Relaxed surfaces of LaIr2Si2 (I4/mmm)

Miller indices refer to the conventional cell with roughly a = 4.1 Å, c = 10.3 Å. A slab's termination, or an adsorbate's site, needn't be the most stable one. Unless it was free, the lattice is the bulk crystal's, which may come from another functional.

A (001) slab (4 Ir, 2 La and 4 Si atoms), relaxed in r2SCAN with the first 5 atoms held:
10
Lattice="4.1267 0 0 0 4.1267 0 0 0 24.6654" pbc="T T F"
La 0 0 6.727
Si 2.063 2.063 7.861
Ir 2.063 0 9.162
Ir 0 2.063 9.162
Si 0 0 10.411
La 2.063 2.063 11.697
Si 0 0 13.118
Ir 2.063 0 14.297
Ir 0 2.063 14.297
Si 2.063 2.063 15.458

A (001) slab (4 Ir, 2 La and 4 Si atoms), relaxed in r2SCAN with the first 5 atoms held:
10
Lattice="4.1267 0 0 0 4.1267 0 0 0 24.6654" pbc="T T F"
Si 2.063 2.063 6.704
Ir 2.063 0 7.867
Ir 0 2.063 7.867
Si 0 0 9.066
La 2.063 2.063 10.411
Si 0 0 11.71
Ir 2.063 0 12.969
Ir 0 2.063 12.969
Si 2.063 2.063 14.273
La 0 0 15.405

A (001) slab with H added as an adsorbate (1 H, 16 Ir, 8 La and 16 Si atoms), relaxed in r2SCAN with the first 20 atoms held:
41
Lattice="8.2534 0 0 0 8.2534 0 0 0 24.6654" pbc="T T F"
La 0 0 6.727
La 4.127 0 6.727
La 0 4.127 6.727
La 4.127 4.127 6.727
Si 2.063 2.063 7.861
Si 6.19 2.063 7.861
Si 2.063 6.19 7.861
Si 6.19 6.19 7.861
Ir 2.063 0 9.162
Ir 6.19 0 9.162
Ir 0 2.063 9.162
Ir 4.127 2.063 9.162
Ir 2.063 4.127 9.162
Ir 6.19 4.127 9.162
Ir 0 6.19 9.162
Ir 4.127 6.19 9.162
Si 0 0 10.411
Si 4.127 0 10.411
Si 0 4.127 10.411
Si 4.127 4.127 10.411
La 2.063 2.063 11.71
La 6.19 2.063 11.686
La 2.063 6.19 11.686
La 6.19 6.19 11.708
Si 0.008 0.008 13.131
Si 4.118 0.008 13.131
Si 0.008 4.118 13.131
Si 4.118 4.118 13.131
Ir 6.19 0.006 14.293
Ir 4.134 2.063 14.319
Ir 8.246 2.063 14.319
Ir 2.063 4.134 14.319
Ir 6.19 4.12 14.293
Ir 0.006 6.19 14.293
Ir 4.12 6.19 14.293
Ir 2.063 8.246 14.319
Si 2.063 2.063 15.511
Si 6.19 2.063 15.485
Si 2.063 6.19 15.485
Si 6.19 6.19 15.45
H 2.063 2.063 17.001

A (001) slab with H added as an adsorbate (1 H, 16 Ir, 8 La and 16 Si atoms), relaxed in r2SCAN with the first 20 atoms held:
41
Lattice="8.2534 0 0 0 8.2534 0 0 0 24.6654" pbc="T T F"
Si 2.063 2.063 6.704
Si 6.19 2.063 6.704
Si 2.063 6.19 6.704
Si 6.19 6.19 6.704
Ir 2.063 0 7.867
Ir 6.19 0 7.867
Ir 0 2.063 7.867
Ir 4.127 2.063 7.867
Ir 2.063 4.127 7.867
Ir 6.19 4.127 7.867
Ir 0 6.19 7.867
Ir 4.127 6.19 7.867
Si 0 0 9.066
Si 4.127 0 9.066
Si 0 4.127 9.066
Si 4.127 4.127 9.066
La 2.063 2.063 10.411
La 6.19 2.063 10.411
La 2.063 6.19 10.411
La 6.19 6.19 10.411
Si 4.127 0.011 11.718
Si 0 4.137 11.723
Si 4.127 4.116 11.718
Si 0 8.243 11.723
Ir 4.127 6.19 12.938
Ir 2.059 0.007 12.967
Ir 6.195 0.007 12.967
Ir 0 2.063 12.953
Ir 4.127 2.063 12.993
Ir 2.059 4.12 12.967
Ir 6.195 4.12 12.967
Ir 0 6.19 12.994
Si 2.091 6.19 14.246
Si 6.162 6.19 14.246
Si 2.037 2.063 14.291
Si 6.216 2.063 14.291
La 4.127 4.133 15.386
La 4.127 8.247 15.386
La 0 4.248 15.527
La 0 8.132 15.527
H 0 6.19 16.887

A (001) slab with CO added as an adsorbate (1 C, 16 Ir, 8 La, 1 O and 16 Si atoms), relaxed in r2SCAN with the first 20 atoms held:
42
Lattice="8.2534 0 0 0 8.2534 0 0 0 24.6654" pbc="T T F"
Si 2.063 2.063 6.704
Si 6.19 2.063 6.704
Si 2.063 6.19 6.704
Si 6.19 6.19 6.704
Ir 2.063 0 7.867
Ir 6.19 0 7.867
Ir 0 2.063 7.867
Ir 4.127 2.063 7.867
Ir 2.063 4.127 7.867
Ir 6.19 4.127 7.867
Ir 0 6.19 7.867
Ir 4.127 6.19 7.867
Si 0 0 9.066
Si 4.127 0 9.066
Si 0 4.127 9.066
Si 4.127 4.127 9.066
La 2.063 2.063 10.411
La 6.19 2.063 10.411
La 2.063 6.19 10.411
La 6.19 6.19 10.411
Si 8.222 0.001 11.742
Si 4.159 4.135 11.741
Si 8.222 4.126 11.741
Si 4.158 8.245 11.74
Ir 2.067 0.042 12.915
Ir 2.067 4.085 12.915
Ir 6.19 0.003 13.013
Ir 0.007 2.064 12.997
Ir 4.116 2.063 12.968
Ir 6.19 4.124 13.013
Ir 4.14 6.19 12.985
Ir 8.248 6.19 12.987
Si 2.061 6.19 14.126
Si 2.063 2.063 14.314
Si 6.179 2.063 14.314
Si 6.193 6.19 14.312
La 0.07 4.204 15.49
La 0.069 8.177 15.487
La 4.021 4.279 15.567
La 4.02 8.101 15.567
C 1.997 6.184 16.021
O 3.205 6.19 16.749

A (001) slab with CO added as an adsorbate (1 C, 16 Ir, 8 La, 1 O and 16 Si atoms), relaxed in r2SCAN with the first 20 atoms held:
42
Lattice="8.2534 0 0 0 8.2534 0 0 0 24.6654" pbc="T T F"
Si 2.063 2.063 6.704
Si 6.19 2.063 6.704
Si 2.063 6.19 6.704
Si 6.19 6.19 6.704
Ir 2.063 0 7.867
Ir 6.19 0 7.867
Ir 0 2.063 7.867
Ir 4.127 2.063 7.867
Ir 2.063 4.127 7.867
Ir 6.19 4.127 7.867
Ir 0 6.19 7.867
Ir 4.127 6.19 7.867
Si 0 0 9.066
Si 4.127 0 9.066
Si 0 4.127 9.066
Si 4.127 4.127 9.066
La 2.063 2.063 10.411
La 6.19 2.063 10.411
La 2.063 6.19 10.411
La 6.19 6.19 10.411
Si 4.128 0.022 11.739
Si 0.022 4.128 11.739
Si 4.097 4.097 11.724
Si 0.009 0.009 11.755
Ir 6.182 4.082 12.915
Ir 4.082 6.182 12.915
Ir 6.186 0.007 13.001
Ir 4.138 2.064 13.002
Ir 8.25 2.074 12.994
Ir 2.064 4.138 13.002
Ir 0.007 6.186 13.001
Ir 2.074 8.25 12.994
Si 6.138 6.138 14.096
Si 2.073 2.073 14.302
Si 6.207 2.062 14.324
Si 2.062 6.207 14.324
La 0.025 0.025 15.527
La 4.218 4.218 15.532
La 8.15 4.303 15.531
La 4.303 8.15 15.531
C 5.934 5.934 16.048
O 6.798 6.798 16.652
